Relaxed point defects in Cd2ZnSe2S (Cmc21)

Each is one defect in a periodic cell, named by the atoms that it adds and removes. Nearby atoms may have rearranged, and its site needn't be the most stable one. Unless it was free, the lattice is the bulk crystal's, which may come from another functional.

One Zn vacancy (Cd24S12Se24Zn11), relaxed in r2SCAN+rVV10:
71
Lattice="12.5045 0 0 12.5045 0 13.4154 -6.2523 -10.7489 -6.7077" pbc="T T T"
Cd -1.762 -8.214 -3.484
Cd 1.762 -8.214 -3.484
Se 5.046 -9.523 -2.635
Se 7.458 -9.523 -2.635
Se -2.01 -5.82 -2.606
Se 2.01 -5.82 -2.606
S 0 -9.71 -2.467
S 6.252 -6.207 -2.405
Zn 6.252 -5.994 -0.152
Zn 0 -9.676 -0.098
Zn 0 -2.53 -0.064
Cd 4.407 -9.525 -0.026
Cd 8.098 -9.525 -0.026
Cd 4.234 -2.305 -0.024
Cd 8.271 -2.305 -0.024
Cd 2.025 -5.916 0.053
Cd 10.48 -5.916 0.053
Se 2.026 -8.501 0.61
Se 10.479 -8.501 0.61
Se 1.935 -1.271 0.743
Se 10.569 -1.271 0.743
Se 4.298 -4.816 0.759
Se 8.207 -4.816 0.759
S 6.252 -8.096 0.946
S 12.505 -4.656 0.912
S 6.252 -1.031 0.87
Zn 12.505 -4.756 3.246
Zn 6.252 -1.07 3.189
Cd 10.469 -8.47 3.278
Cd 14.54 -8.47 3.278
Zn 6.252 -8.185 3.262
Cd 4.246 -4.763 3.394
Cd 8.258 -4.763 3.394
Cd 10.621 -1.271 3.398
Cd 14.388 -1.271 3.398
Se 4.326 -9.476 4.063
Se 8.179 -9.476 4.063
Se 10.532 -5.944 4.056
Se 14.477 -5.944 4.056
Se 4.267 -2.196 4.083
Se 8.237 -2.196 4.083
S 12.505 -9.676 4.228
S 6.252 -6.07 4.236
S 12.505 -2.701 4.302
Zn 12.505 -9.687 6.571
Zn 6.252 -6.159 6.564
Zn 12.505 -2.592 6.633
Cd 8.07 -9.47 6.712
Cd 16.939 -9.47 6.712
Cd 10.479 -5.928 6.702
Cd 14.53 -5.928 6.702
Cd 8.243 -2.321 6.738
Cd 16.766 -2.321 6.738
Se 10.498 -8.506 7.387
Se 14.511 -8.506 7.387
Se 8.188 -4.856 7.412
Se 16.821 -4.856 7.412
Se 10.579 -1.308 7.429
Se 14.43 -1.308 7.429
S 12.505 -4.694 7.638
S 18.757 -1.012 7.62
S 18.757 -8.125 7.683
Zn 12.505 -4.655 9.972
Zn 18.757 -1.048 9.972
Cd 16.922 -4.862 10.065
Cd 20.591 -4.862 10.065
Cd 10.534 -1.267 10.071
Cd 14.475 -1.267 10.071
Se 16.802 -2.291 10.755
Se 20.711 -2.291 10.755
S 12.505 -2.578 11.002
